La6Sb3SeS2 (C2/m)

La6Sb3SeS2 was built from La2SbSe (P4/mmm; itself a constructed crystal) by replacing 66.7% of the Se by S in an ordered pattern.

How was it computed?
The DFT code relaxed the cell in r2SCAN, with the DFT code's soft PAW datasets, plane waves to 500 eV, Gaussian smearing of 0.1 eV. A copy was also relaxed with PBEsol and the machine-learned potential MACE-MPA-0.

Computing times, on virtual CPUs of a shared AMD EPYC server
Method | k-points | One run
r2SCAN | 5×5×4 | 2.2 min on 1 CPU
PBEsol | 5×5×4 | 84 s on 1 CPU
MACE-MPA-0 | n/a | under 1 s on 1 CPU
One run is the wall time to compute the 12-atom cell from scratch, at fixed geometry with those k-points, plus any analysis of its bands, orbitals and charges, which differs between methods.

The formation energy's elemental references include the S8 molecule. The density of states is a broadened average over interpolated bands, and can be 20% or more from the value at the Fermi level itself.

Where are the atoms?
Monoclinic, C2/m (No. 12), with a = 14.070 Å, b = 6.301 Å, c = 8.897 Å, β = 108.3°
S 4i (0.1660, 0, 0.334)
Se 2b (0, 1/2, 0)
Sb 4i (0.1667, 0, 0.833), 2d (0, 1/2, 1/2)
La 2a (0, 0, 0), 4i (0.3303, 0, 0.660), 4i (0.3295, 0, 0.170), 2c (0, 0, 1/2)

What does the calculation predict?
Property | r2SCAN | PBEsol | MACE-MPA-0
Formation energy (eV/atom) | −1.903 | −1.646 | −1.639
Volume per atom (Å³) | 31.20 | 29.80 | 30.98
Bulk modulus (GPa) | n/a | 67 | 60
Density of states within 0.4 eV of E_F (states/eV per atom) | 0.45 | 0.46 | n/a
Shear modulus (GPa) | n/a | 36 | 34
Debye temperature from elasticity (K) | n/a | 257 | 253

It has no band gap in r2SCAN, and the states at the Fermi level are mainly La d.

What is known of its stability?
At 0 K, r2SCAN finds no imaginary vibration at the zone centre.